Relaxed point defects in LaNb7O12 (P21/c)

Each is one defect in a periodic cell, named by the atoms that it adds and removes. Nearby atoms may have rearranged, and its site needn't be the most stable one. Unless it was free, the lattice is the bulk crystal's, which may come from another functional.

Nb in place of one O atom (La4Nb29O47, charge +2, atomic moments summing to 0.9 μB), loosely relaxed in r2SCAN:
80
Lattice="0 9.2258 0 -2.5684 0 10.017 10.7973 0 0.005" pbc="T T T"
O 4.563 2.26 0.224
Nb 4.403 5.854 0.347
Nb 9.093 3.446 0.39
O 9.041 7.077 0.438
La 3.494 0.13 0.562
O 7.576 2.105 0.799
Nb 7.538 5.704 0.941
Nb 1.395 3.448 1.165
O 1.205 7.037 1.209
O 5.807 0.015 1.43
O 5.81 4.606 1.441
Nb 10.388 8.182 1.595
O -0.411 2.389 1.819
Nb 4.057 3.496 1.87
O 3.993 7.111 1.893
O 8.648 9.178 2.051
O 2.588 2.099 2.21
O 8.776 4.604 2.181
Nb 2.455 5.752 2.341
Nb 7.048 1.162 2.665
O 6.953 6.727 2.804
O 0.732 9.21 2.843
O 0.881 4.52 2.899
O 5.513 2.497 3.139
O 9.947 7.047 3.145
Nb 5.466 8.105 3.148
Nb -0.848 3.52 3.316
O 3.702 4.618 3.595
O 3.715 9.173 3.6
O 8.307 2.499 3.837
Nb 8.145 8.068 3.783
Nb 1.995 1.043 4.067
O 1.888 6.662 4.246
O 0.507 2.433 4.527
La 5.952 4.723 4.468
Nb 0.412 8.019 4.595
Nb 5.117 1.219 4.683
O 4.987 6.877 4.815
O 9.519 0.121 4.971
O -0.839 4.667 5.02
O 3.254 2.307 5.187
Nb 3.076 7.937 5.327
Nb 7.764 1.248 5.383
La 2.133 4.4 5.516
O 7.863 6.737 5.481
O 6.221 2.529 5.791
Nb 6.262 8.127 5.934
Nb 0.134 1.25 6.172
O 4.462 4.597 6.437
O 4.504 9.191 6.388
Nb -1.664 5.297 6.56
Nb -1.624 7.993 6.733
O -1.699 2.234 6.831
Nb 2.784 1.082 6.865
O 2.632 6.68 6.893
O 7.298 4.683 7.028
O 7.404 0.113 7.218
O 1.338 2.531 7.201
Nb 1.2 8.064 7.369
Nb 5.718 3.47 7.684
O 5.648 7.109 7.79
O -0.356 4.703 7.852
O -0.42 0.079 7.991
O 4.229 2.099 8.159
Nb 4.161 5.721 8.163
O 8.643 6.765 8.212
Nb -2.162 1.167 8.476
O 2.426 0.01 8.604
O 2.452 4.629 8.651
O 7.021 2.256 8.804
Nb 6.84 5.776 8.843
Nb 0.758 3.529 9.126
O 0.705 7.139 9.25
La 4.785 9.08 9.498
O -0.771 2.175 9.561
Nb 3.862 3.377 9.728
Nb -0.818 5.796 9.656
O 3.709 6.964 9.832
O -2.544 4.612 9.976
O 8.233 9.224 9.976

Nb in place of one O atom (La4Nb29O47, charge +4, atomic moments summing to 0.9 μB), loosely relaxed in r2SCAN:
80
Lattice="0 9.2258 0 -2.5684 0 10.017 10.7973 0 0.005" pbc="T T T"
O 0.021 4.723 0.003
O 4.565 2.271 0.176
Nb 4.416 5.82 0.301
Nb 9.142 3.624 0.416
O 9.024 7.085 0.423
La 3.494 0.123 0.566
O 7.743 1.963 0.721
Nb 9.733 1.064 0.921
Nb 7.479 5.711 0.936
O 1.388 7.118 1.146
Nb 1.431 3.497 1.152
O 5.788 0.013 1.42
O 5.821 4.556 1.404
Nb -0.345 7.739 1.631
O -0.311 2.48 1.896
Nb 4.074 3.479 1.853
O 4.047 7.083 1.854
O 8.653 9.085 2.095
O 2.58 2.108 2.171
O 8.76 4.619 2.18
Nb 2.525 5.748 2.346
Nb 7.005 1.142 2.677
O 6.915 6.716 2.81
O 0.629 9.176 2.765
O 0.856 4.57 2.915
O 5.534 2.507 3.137
Nb 5.442 8.116 3.151
O 9.873 6.935 3.282
O 3.686 0.005 3.572
Nb -0.896 3.709 3.582
O 3.75 4.623 3.576
O 8.382 2.392 3.747
Nb 8.106 8.044 3.88
Nb 1.927 1.084 4.005
O 1.93 6.716 4.196
O 0.439 2.487 4.53
La 6.057 4.785 4.469
Nb 0.389 8.055 4.602
Nb 5.103 1.259 4.688
O 4.952 6.89 4.817
O 9.473 9.217 5.038
O 3.199 2.34 5.138
O 9.453 4.681 5.051
Nb 3.069 7.994 5.284
Nb 7.787 1.209 5.393
La 2.201 4.488 5.53
O 7.727 6.794 5.499
O 6.265 2.529 5.796
Nb 6.198 8.159 5.941
Nb 0.057 1.19 6.154
O -0.117 6.842 6.211
O 4.47 0.023 6.419
O 4.548 4.55 6.451
Nb -1.717 5.789 6.721
Nb 2.734 1.153 6.8
O 9.029 2.229 6.886
O 2.717 6.72 6.865
O 7.385 4.691 7.099
O 7.402 0.03 7.197
O 1.263 2.522 7.176
Nb 1.19 8.073 7.314
Nb 5.815 3.452 7.674
O -0.5 4.669 7.829
O 5.599 7.114 7.791
O -0.392 0.02 7.953
O 4.271 2.116 8.127
Nb 4.168 5.665 8.144
O 8.654 6.926 8.245
Nb -2.071 0.955 8.302
O 2.39 0.019 8.552
O 2.472 4.542 8.618
Nb 6.848 5.824 8.794
O 7.083 2.062 9.028
Nb 0.694 3.495 9.057
O 0.755 7.105 9.193
La 4.561 9.007 9.248
O -0.823 2.138 9.555
Nb -0.785 5.813 9.582
Nb 3.892 3.336 9.712
O 3.669 6.93 9.792

Nb in place of one O atom (La4Nb29O47, charge +6, atomic moments summing to 0.9 μB), loosely relaxed in r2SCAN:
80
Lattice="0 9.2258 0 -2.5684 0 10.017 10.7973 0 0.005" pbc="T T T"
O 0.179 9.223 0.03
O 4.53 2.267 0.179
Nb 4.39 5.877 0.288
Nb 9.097 3.368 0.396
O 9.057 7.005 0.43
La 3.502 0.114 0.523
O 7.555 2.07 0.892
Nb 7.49 5.631 0.909
Nb 1.368 3.418 1.184
O 1.332 7.108 1.285
O 5.764 4.547 1.363
Nb 10.393 8.071 1.445
O 5.831 9.216 1.47
O -0.416 2.385 1.869
Nb 4.059 3.417 1.856
O 4.002 7.103 1.864
O 8.609 8.956 1.938
O 8.648 4.455 2.221
O 2.524 2.043 2.266
Nb 2.521 5.706 2.324
Nb 7.193 0.972 2.812
O 6.635 6.525 2.771
O -0.725 6.721 2.931
O 0.888 4.507 2.959
O 5.651 2.412 3.057
Nb 5.36 8.12 3.137
O 0.205 9.162 3.148
Nb -0.814 3.597 3.358
Nb 8.226 7.48 3.39
O 3.775 4.562 3.561
O 3.628 9.192 3.584
Nb 1.817 0.938 4.126
O 8.759 1.926 4.07
O 2.141 6.5 4.292
La 5.93 4.814 4.441
Nb 0.483 7.578 4.412
Nb 5.045 1.249 4.564
O 0.541 2.517 4.692
O 5.023 6.968 4.89
O -1.266 4.638 5.003
O 3.177 2.228 5.108
Nb 9.344 9.136 5.129
O 7.884 6.924 5.333
Nb 3.105 7.961 5.38
La 2.31 4.426 5.556
Nb 7.612 1.701 5.75
O 5.942 2.701 5.697
Nb 6.354 8.285 5.848
O -0.416 7.26 6.156
O 4.535 9.224 6.379
Nb 0.002 1.9 6.48
O 4.455 4.658 6.465
Nb 9.045 5.634 6.66
Nb 2.88 1.1 6.865
O 7.906 0.033 6.954
O 7.328 4.704 6.991
O 2.622 6.806 6.974
O -1.756 2.528 7.055
O 1.604 2.674 7.269
Nb 1.145 8.257 7.272
Nb 5.696 3.5 7.682
O 5.706 7.153 7.727
O -0.379 0.339 7.819
O -0.4 4.782 7.789
O 4.246 2.09 8.17
Nb 4.18 5.803 8.157
O 8.638 6.824 8.168
O 2.413 0.042 8.577
Nb -2.142 1.122 8.564
O 6.94 2.088 8.737
O 2.48 4.668 8.663
Nb 6.871 5.787 8.81
Nb 0.754 3.593 9.112
O 0.699 7.179 9.156
O -0.776 2.202 9.546
Nb -0.847 5.852 9.621
La 4.732 9.12 9.552
Nb 3.853 3.338 9.741
O 3.716 6.956 9.847
O -2.559 4.603 9.998

Nb in place of one O atom (La4Nb29O47, charge -2, atomic moments summing to 0.9 μB), loosely relaxed in r2SCAN:
80
Lattice="0 9.2258 0 -2.5684 0 10.017 10.7973 0 0.005" pbc="T T T"
O 4.567 2.241 0.248
Nb 9.098 3.419 0.376
Nb 4.388 5.851 0.387
O 9.078 7.041 0.411
La 3.47 0.128 0.538
O 7.565 2.078 0.791
Nb 7.598 5.665 0.975
Nb 1.369 3.433 1.162
O 1.183 7.014 1.166
O 5.782 0.001 1.443
O 5.809 4.601 1.464
Nb -0.38 8.296 1.49
O -0.445 2.29 1.839
Nb 4.023 3.493 1.883
O 3.957 7.107 1.922
O 8.604 9.13 1.942
O 8.831 4.519 2.128
O 2.569 2.086 2.21
Nb 2.388 5.723 2.341
Nb 7.049 1.152 2.692
O 0.803 9.184 2.773
O 0.816 4.481 2.865
O 6.959 6.662 2.862
O 5.437 2.45 3.135
O 9.953 7.13 3.099
Nb 5.499 8.093 3.175
Nb 9.91 3.264 3.437
O 3.695 4.62 3.601
O 3.724 9.197 3.614
O 7.988 2.743 3.788
Nb 8.211 8.085 3.823
Nb 1.975 1.068 4.105
O 1.894 6.64 4.252
La 6.007 4.682 4.433
O 0.67 2.653 4.636
Nb 0.344 8.065 4.58
Nb 5.147 1.202 4.72
O 4.985 6.868 4.837
O -1.172 4.665 4.896
O 3.283 2.311 5.218
Nb 3.042 7.974 5.302
Nb 7.923 1.353 5.361
La 2.167 4.473 5.549
O 7.894 6.787 5.527
O 6.202 2.538 5.81
Nb 6.258 8.146 5.927
Nb 0.003 1.321 6.114
O -0.183 6.78 6.237
O 4.475 9.191 6.407
O 4.447 4.601 6.456
Nb -1.686 5.143 6.599
Nb 9.081 8.225 6.663
O -1.71 2.67 6.811
Nb 2.74 1.097 6.858
O 2.679 6.712 6.9
O 7.236 4.69 6.986
O 7.271 0.165 7.202
O 1.34 2.53 7.269
Nb 1.176 8.082 7.333
Nb 5.703 3.447 7.696
O 5.64 7.108 7.795
O -0.307 4.682 7.867
O -0.333 0.114 8.027
O 8.698 6.663 8.082
Nb -2.1 1.177 8.242
O 4.197 2.101 8.175
Nb 4.166 5.728 8.192
O 2.454 9.187 8.604
O 2.455 4.641 8.679
O 7.011 2.252 8.777
Nb 6.838 5.763 8.829
Nb 0.759 3.508 9.154
O 0.712 7.121 9.242
La 4.775 9.083 9.516
O -0.763 2.167 9.565
Nb -0.813 5.778 9.639
Nb 3.861 3.381 9.75
O 8.245 0.022 9.906
O -2.534 4.574 9.914
O 3.726 6.949 9.884

O in place of one La atom (La3Nb28O49, charge -1), loosely relaxed in r2SCAN:
80
Lattice="0 9.2258 0 -2.5684 0 10.017 10.7973 0 0.005" pbc="T T T"
O 10.467 9.213 0.015
O 10.77 4.607 0.056
O 4.608 2.332 0.204
Nb 9.094 3.43 0.417
Nb 4.359 5.836 0.376
O 9.028 7.05 0.523
O 7.59 2.083 0.797
Nb 7.513 5.688 0.983
Nb 1.367 3.406 1.236
O 1.131 6.979 1.233
O 5.78 4.598 1.447
O 6.041 9.149 1.422
Nb -0.34 8.166 1.721
O -0.44 2.413 1.875
Nb 4.026 3.432 1.859
O 4.072 6.962 1.992
O 8.699 9.131 2.147
O 8.741 4.578 2.219
O 2.497 2.228 2.449
Nb 2.476 5.754 2.372
Nb 7.099 1.14 2.682
O 6.919 6.716 2.884
O 0.783 9.208 2.935
O 0.876 4.553 3.023
O 5.598 2.554 3.096
Nb 5.44 8.167 3.114
O -0.823 7.055 3.264
Nb -0.868 3.555 3.438
O 3.729 4.611 3.609
O 8.368 2.413 3.842
O 3.695 9.178 3.758
Nb 8.133 8.065 3.899
Nb 1.995 1.063 4.177
O 2.012 6.828 4.257
La 5.965 4.799 4.473
Nb 5.17 1.271 4.625
O 0.427 2.392 4.607
Nb 0.453 8.069 4.722
O 4.901 6.958 4.872
O -1.26 0.044 5.056
O -1.226 4.623 5.064
O 3.257 2.338 5.258
Nb 7.796 1.209 5.434
La 2.061 4.531 5.468
O 7.742 6.779 5.534
Nb 3.125 8.01 5.584
O 6.282 2.58 5.774
Nb 6.253 8.203 5.942
O 4.614 0.23 6.315
Nb 0.047 1.198 6.343
O -0.139 6.84 6.256
O 4.491 4.613 6.454
Nb 9.064 5.621 6.683
O -1.691 2.169 6.873
O 2.455 6.452 6.855
Nb 2.865 1.336 6.985
O 1.395 2.812 7.041
O 7.34 4.685 7.112
O 7.309 0.146 7.205
Nb 1.018 7.993 7.527
O 2.968 8.593 7.618
Nb 5.767 3.5 7.696
O 5.631 7.128 7.845
O -0.872 9.007 7.809
O -0.538 4.622 7.895
O 1.205 0.739 7.957
O 4.259 2.101 8.19
Nb 4.126 5.718 8.183
O 8.634 6.743 8.26
Nb -2.184 0.978 8.531
O 2.434 4.596 8.724
O 7.014 2.255 8.798
Nb 6.823 5.782 8.889
Nb 0.684 3.458 9.153
O 0.623 6.987 9.166
O -0.944 2.183 9.555
Nb -0.879 5.716 9.692
La 5.047 8.982 9.653
Nb 3.863 3.412 9.776
O 3.694 6.953 9.852

O in place of one La atom (La3Nb28O49, charge -3), loosely relaxed in r2SCAN:
80
Lattice="0 9.2258 0 -2.5684 0 10.017 10.7973 0 0.005" pbc="T T T"
O 10.763 4.699 0.086
O 4.611 2.317 0.207
Nb 9.132 3.402 0.38
Nb 4.333 5.776 0.359
O 9.012 7.073 0.498
O 7.597 2.096 0.829
Nb 7.527 5.675 0.965
Nb 1.381 3.528 1.317
O 1.184 7.01 1.268
O 5.808 4.556 1.445
O 6.015 9.144 1.458
Nb -0.384 8.221 1.629
O -0.367 2.488 1.891
Nb 4.049 3.425 1.882
O 4.134 6.939 1.954
O 8.726 9.186 2.141
O 8.75 4.559 2.199
O 2.534 2.253 2.417
Nb 2.507 5.775 2.368
Nb 7.089 1.123 2.702
O 6.964 6.693 2.865
O 0.778 9.198 2.888
O 5.571 2.507 3.14
O 0.894 4.601 3.097
Nb 5.474 8.13 3.142
O 9.965 7.043 3.193
Nb -0.882 3.582 3.48
O 3.788 4.623 3.615
O 3.735 9.189 3.676
O 8.377 2.391 3.823
Nb 8.165 8.058 3.882
Nb 1.995 1.063 4.13
O 2 6.757 4.213
La 6.074 4.788 4.526
O 0.451 2.427 4.587
Nb 0.439 8.043 4.65
Nb 5.172 1.219 4.688
O 5.003 6.886 4.857
O -1.243 0.048 4.964
O 9.376 4.593 5.044
O 3.313 2.321 5.188
Nb 7.808 1.169 5.445
Nb 3.101 7.985 5.386
La 2.215 4.484 5.51
O 7.798 6.794 5.525
O 6.296 2.549 5.785
Nb 6.286 8.174 5.965
O -0.032 6.681 6.162
Nb 0.09 1.163 6.273
O 4.53 0.025 6.402
O 4.497 4.585 6.464
Nb -1.627 5.662 6.702
Nb 2.8 1.116 6.879
O -1.724 2.19 6.873
O 2.657 6.672 6.897
O 1.467 2.727 7.055
O 7.341 4.72 7.109
O 7.412 0.116 7.206
Nb 1.162 8.113 7.428
O -0.825 8.789 7.497
Nb 5.803 3.442 7.715
O 5.589 7.108 7.842
O -0.506 4.549 7.872
O 4.259 2.097 8.177
Nb 4.138 5.686 8.197
O 8.612 6.781 8.243
Nb -1.895 0.971 8.441
O 0.224 1.25 8.479
O 2.633 9.076 8.474
O 2.358 4.543 8.742
O 7.074 2.22 8.814
Nb 6.812 5.785 8.87
Nb 0.626 3.156 8.978
O 0.647 6.883 9.1
La 4.715 9.071 9.512
O -1.207 2.492 9.683
Nb 3.874 3.361 9.741
Nb -0.917 5.83 9.678
O 3.639 6.877 9.877
O 8.196 9.204 10.008

O in place of one La atom (La3Nb28O49, charge -4, atomic moments summing to 0.9 μB), loosely relaxed in r2SCAN:
80
Lattice="0 9.2258 0 -2.5684 0 10.017 10.7973 0 0.005" pbc="T T T"
O 10.753 4.694 0.096
O 4.617 2.315 0.213
Nb 9.123 3.4 0.38
Nb 4.35 5.812 0.355
O 9.025 7.067 0.5
O 7.583 2.09 0.819
Nb 7.527 5.669 0.956
Nb 1.353 3.502 1.326
O 1.182 6.985 1.259
O 5.806 4.561 1.438
O 6.015 9.136 1.452
Nb -0.369 8.198 1.615
O -0.414 2.462 1.904
Nb 4.044 3.428 1.854
O 4.126 6.948 1.974
O 8.728 9.172 2.138
O 8.747 4.559 2.199
O 2.512 2.258 2.421
Nb 2.506 5.774 2.378
Nb 7.09 1.115 2.697
O 6.963 6.688 2.866
O 0.78 9.191 2.885
O 5.569 2.496 3.133
O 0.881 4.603 3.095
Nb 5.477 8.132 3.144
O 9.965 7.04 3.193
Nb -0.886 3.579 3.48
O 3.784 4.618 3.612
O 3.733 9.189 3.676
O 8.354 2.4 3.826
Nb 8.167 8.059 3.878
Nb 1.99 1.069 4.124
O 1.997 6.764 4.222
La 6.056 4.773 4.512
O 0.444 2.425 4.58
Nb 5.164 1.222 4.683
Nb 0.435 8.05 4.65
O 5.006 6.886 4.855
O -1.25 0.053 4.962
O 9.379 4.585 5.049
O 3.311 2.324 5.185
Nb 7.81 1.177 5.448
Nb 3.101 7.99 5.393
La 2.215 4.479 5.53
O 7.804 6.798 5.526
O 6.288 2.548 5.788
Nb 6.286 8.17 5.97
O -0.029 6.683 6.16
Nb 0.095 1.171 6.28
O 4.532 0.031 6.401
O 4.507 4.59 6.456
Nb -1.626 5.67 6.701
Nb 2.79 1.123 6.876
O -1.73 2.195 6.872
O 2.661 6.682 6.906
O 1.459 2.727 7.034
O 7.345 4.721 7.106
O 7.412 0.117 7.202
Nb 1.161 8.13 7.433
O -0.829 8.785 7.487
Nb 5.805 3.453 7.724
O 5.611 7.109 7.842
O -0.503 4.554 7.876
O 4.256 2.106 8.17
Nb 4.149 5.687 8.202
O 8.635 6.757 8.252
Nb -1.88 0.974 8.443
O 0.213 1.262 8.473
O 2.649 9.081 8.473
O 2.387 4.543 8.706
O 7.064 2.213 8.816
Nb 6.821 5.773 8.876
Nb 0.606 3.218 9.059
O 0.68 6.913 9.11
La 4.729 9.083 9.502
O -1.237 2.457 9.69
Nb 3.868 3.374 9.731
Nb -0.865 5.77 9.68
O 3.672 6.904 9.865
O 8.199 9.19 10.005

O in place of one Nb atom (La4Nb27O49, charge +1), loosely relaxed in r2SCAN:
80
Lattice="0 9.2258 0 -2.5684 0 10.017 10.7973 0 0.005" pbc="T T T"
O 10.71 0.054 0.017
O 4.511 2.272 0.226
Nb 9.1 3.395 0.385
Nb 4.384 5.851 0.357
La 3.394 0.165 0.526
O 9.045 7.036 0.486
O 7.562 2.061 0.779
Nb 7.532 5.658 0.965
Nb 1.355 3.486 1.182
O 1.201 7.085 1.191
O 5.747 0.02 1.447
O 5.784 4.582 1.415
Nb 10.37 8.231 1.473
O -0.409 2.421 1.838
Nb 4.037 3.516 1.88
O 3.947 7.161 1.866
O 8.592 9.089 2.043
O 8.763 4.55 2.173
O 2.536 2.102 2.293
Nb 2.433 5.782 2.339
Nb 7.039 1.127 2.685
O 6.825 6.661 2.838
O 0.83 4.622 2.889
O 0.708 9.216 2.885
O 5.529 2.514 3.158
O -0.811 7.057 3.221
Nb 5.407 8.132 3.17
Nb -0.85 3.513 3.431
O 3.68 4.639 3.602
O 3.662 0.028 3.653
O 8.361 2.376 3.781
Nb 8.089 8.016 3.818
Nb 1.931 1.17 4.059
O 1.899 6.739 4.248
O 0.627 2.574 4.464
La 5.967 4.783 4.515
Nb 0.302 8.002 4.565
Nb 5.174 1.253 4.728
O 4.829 6.964 4.876
O -1.208 4.649 5.017
O 9.455 9.077 4.971
O 3.261 2.332 5.198
Nb 7.89 1.129 5.386
Nb 3.003 8.065 5.367
La 2.076 4.429 5.545
O 7.675 6.723 5.469
O 1.165 0.237 5.834
O 6.333 2.505 5.81
Nb 6.232 8.16 5.963
O -0.132 6.871 6.25
O 4.455 0.041 6.422
O 4.478 4.597 6.452
Nb 9.045 5.623 6.623
O -1.665 2.18 6.808
Nb 2.72 1.228 6.948
O 2.649 6.824 6.964
O 7.348 4.656 7.084
O 7.491 0.041 7.168
O 1.516 2.657 7.24
Nb 1.094 8.104 7.412
Nb 5.78 3.443 7.691
O -0.507 4.662 7.849
O 5.64 7.13 7.845
O 4.211 2.074 8.128
Nb 4.168 5.724 8.173
O 8.649 6.793 8.176
O -0.359 9.225 8.247
Nb -2.002 1.108 8.252
O 2.42 0.013 8.601
O 2.441 4.654 8.671
O 7.1 2.233 8.795
Nb 6.856 5.772 8.846
Nb 0.703 3.546 9.106
O 0.733 7.085 9.164
La 4.773 9.056 9.54
O -0.827 2.185 9.605
Nb -0.855 5.8 9.621
Nb 3.852 3.365 9.725
O 3.706 6.945 9.862
O -2.562 4.628 10.014

O in place of one Nb atom (La4Nb27O49, charge -1), loosely relaxed in r2SCAN:
80
Lattice="0 9.2258 0 -2.5684 0 10.017 10.7973 0 0.005" pbc="T T T"
O 10.727 0.061 0.058
O 4.511 2.261 0.214
Nb 9.103 3.391 0.387
Nb 4.384 5.85 0.354
La 3.352 0.152 0.513
O 9.062 7.028 0.484
O 7.554 2.063 0.782
Nb 7.541 5.648 0.95
Nb 1.361 3.473 1.185
O 1.216 7.086 1.177
O 5.755 0.014 1.426
O 5.792 4.572 1.41
Nb 10.376 8.204 1.535
O -0.415 2.411 1.846
Nb 4.027 3.509 1.875
O 3.947 7.156 1.867
O 8.584 9.094 2.027
O 8.758 4.537 2.162
O 2.547 2.107 2.284
Nb 2.431 5.769 2.338
Nb 7.035 1.123 2.686
O 6.85 6.658 2.812
O 0.802 4.649 2.858
O 0.74 9.221 2.905
O 5.524 2.51 3.162
O -0.802 7.088 3.207
Nb 5.417 8.13 3.159
Nb -0.823 3.497 3.443
O 3.691 4.635 3.6
O 3.67 0.012 3.665
O 8.354 2.373 3.781
Nb 8.103 8.019 3.801
Nb 1.924 1.124 4.143
O 1.916 6.753 4.229
O 0.635 2.642 4.468
La 6.011 4.747 4.498
Nb 0.361 8.105 4.638
Nb 5.156 1.231 4.726
O 4.932 6.896 4.839
O 9.412 9.083 4.945
O -1.273 4.645 5.004
O 3.27 2.313 5.21
Nb 7.883 1.132 5.395
Nb 3.067 7.967 5.353
O 7.704 6.73 5.462
La 2.091 4.415 5.584
O 6.317 2.503 5.806
Nb 6.236 8.15 5.95
O 0.794 0.547 5.964
O -0.131 6.885 6.246
O 4.464 0.023 6.419
O 4.495 4.591 6.447
Nb 9.065 5.652 6.61
O -1.72 2.174 6.849
Nb 2.678 1.18 6.892
O 2.673 6.791 6.945
O 7.354 4.665 7.08
O 7.489 0.019 7.172
O 1.549 2.724 7.23
Nb 1.111 8.149 7.343
Nb 5.782 3.436 7.696
O -0.498 4.667 7.838
O 5.645 7.123 7.837
O 4.226 2.064 8.128
Nb 4.181 5.712 8.178
O 8.648 6.794 8.179
Nb -2.013 1.062 8.282
O -0.38 9.216 8.326
O 2.416 0.004 8.578
O 2.451 4.659 8.677
O 7.078 2.211 8.811
Nb 6.858 5.761 8.845
Nb 0.711 3.546 9.096
O 0.753 7.062 9.15
La 4.754 9.082 9.515
O -0.827 2.202 9.598
Nb -0.841 5.804 9.613
Nb 3.855 3.359 9.705
O 3.716 6.949 9.854
O -2.559 4.621 10.004

O in place of one Nb atom (La4Nb27O49, charge -3), loosely relaxed in r2SCAN:
80
Lattice="0 9.2258 0 -2.5684 0 10.017 10.7973 0 0.005" pbc="T T T"
O 10.449 9.205 0.057
O 4.613 2.271 0.282
Nb 9.116 3.383 0.38
Nb 4.4 5.835 0.367
La 3.441 0.193 0.5
O 9.108 6.976 0.473
O 7.577 2.082 0.854
Nb 7.552 5.692 0.93
Nb 1.418 3.363 1.165
O 1.208 7.006 1.187
O 5.653 0.06 1.548
O 5.81 4.592 1.464
Nb -0.355 8.18 1.572
O -0.412 2.399 1.886
Nb 4.072 3.481 1.918
O 3.957 7.075 1.914
O 8.633 9.115 2.143
O 8.735 4.55 2.228
O 2.618 2.069 2.329
Nb 2.43 5.699 2.339
Nb 7.014 1.079 2.69
O 6.902 6.691 2.811
O 0.795 9.165 2.84
O 0.916 4.416 2.945
O 5.526 2.491 3.208
O 9.919 7.063 3.211
Nb 5.423 8.079 3.163
Nb 9.854 3.497 3.417
O 3.687 4.599 3.634
O 3.661 9.145 3.671
O 8.281 2.412 3.864
Nb 8.101 8.028 3.864
Nb 1.938 1.019 4.144
O 1.866 6.676 4.229
La 5.969 4.72 4.532
O 0.474 2.368 4.583
Nb 0.336 8.029 4.631
Nb 5.083 1.184 4.723
O 4.881 6.813 4.82
O -0.862 4.863 4.859
O 9.458 0.03 5.061
O 3.171 2.29 5.271
O 7.74 6.643 5.443
Nb 3.017 7.936 5.367
Nb 7.71 1.091 5.54
La 2.094 4.462 5.532
O 6.201 2.478 5.829
Nb 6.227 8.043 5.918
O -1.456 3.124 6.238
O -0.214 6.929 6.235
Nb -0.148 1.388 6.352
O 4.436 4.564 6.445
O 4.463 9.161 6.436
Nb -1.666 5.413 6.57
Nb 2.751 1.05 6.947
O 2.627 6.646 6.911
O 7.31 4.641 7.017
O 7.173 0.023 7.178
O 8.839 2.12 7.194
O 1.285 2.55 7.219
Nb 1.131 8.109 7.383
Nb 5.736 3.441 7.714
O -0.387 0.056 7.777
O 5.693 7.049 7.804
O -0.313 4.72 7.864
O 8.707 6.616 8.11
O 4.199 2.09 8.181
Nb 4.177 5.709 8.207
O 2.322 0.029 8.637
O 2.471 4.593 8.687
Nb 6.884 5.708 8.838
O 6.832 2.16 8.85
La 5.774 0.096 9.146
Nb 0.738 3.479 9.167
O 0.717 7.1 9.232
Nb -0.806 5.732 9.633
O -0.575 2.059 9.718
Nb 3.878 3.358 9.766
O 3.716 6.903 9.858
O -2.523 4.54 9.997

O in place of one Nb atom (La4Nb27O49, charge -5), loosely relaxed in r2SCAN:
80
Lattice="0 9.2258 0 -2.5684 0 10.017 10.7973 0 0.005" pbc="T T T"
O 10.78 4.648 0.017
O 10.671 0.005 0.214
O 4.499 2.277 0.184
La 2.565 0.205 0.324
Nb 9.086 3.387 0.349
Nb 4.357 5.881 0.313
O 9.043 7.037 0.487
O 7.505 2.126 0.83
Nb 7.534 5.678 0.926
Nb 1.356 3.5 1.164
O 1.185 7.076 1.206
O 5.776 4.628 1.415
O 5.975 9.202 1.412
O -0.419 2.43 1.85
Nb 4.03 3.501 1.823
Nb 10.277 8.135 1.754
O 3.999 7.068 1.902
O 2.522 2.153 2.237
O 8.723 4.577 2.196
O 8.665 9.196 2.159
Nb 2.445 5.764 2.323
Nb 7.058 1.155 2.712
O 6.959 6.739 2.792
O 0.76 9.163 2.896
O 0.853 4.581 2.953
O 5.548 2.545 3.126
Nb 5.463 8.141 3.084
O 9.929 6.964 3.289
Nb 9.899 3.537 3.426
O 3.7 4.62 3.575
O 3.696 9.216 3.566
O 8.321 2.45 3.816
Nb 8.114 8.08 3.905
Nb 1.972 1.082 4.098
O 1.928 6.7 4.216
O 0.508 2.503 4.549
La 5.991 4.742 4.493
Nb 5.135 1.222 4.65
O 4.946 6.839 4.741
Nb 0.433 8.077 4.702
O -1.202 4.662 5.005
O -1.286 9.224 5.048
O 3.265 2.377 5.146
Nb 3.101 7.987 5.274
La 2.156 4.461 5.522
O 7.728 6.727 5.473
Nb 7.796 1.177 5.582
O 6.247 2.552 5.777
Nb 6.23 8.148 5.91
O 4.51 0.003 6.348
Nb 0.07 1.21 6.253
O -0.08 6.839 6.3
O 4.472 4.582 6.41
O -1.611 2.263 6.536
Nb -1.692 5.663 6.607
Nb 2.819 1.126 6.815
O 2.77 6.683 6.834
O 7.219 0.105 7.115
O 7.35 4.671 7.06
O 1.368 2.604 7.163
Nb 1.291 8.118 7.334
Nb 5.789 3.44 7.714
O 5.65 7.104 7.804
O -0.509 4.674 7.851
O 0.035 0.296 8.002
O 4.195 2.142 8.149
Nb 4.189 5.713 8.159
O 8.62 6.749 8.166
O 2.702 9.151 8.48
O 2.438 4.652 8.611
Nb 6.836 5.753 8.84
O 6.83 2.172 8.854
Nb 0.671 3.543 9.112
O -1.832 9.1 9.113
O 0.667 7.143 9.202
La 4.834 9.181 9.432
O -0.807 2.299 9.617
Nb -0.858 5.816 9.627
Nb 3.823 3.395 9.71
O 3.718 6.943 9.819
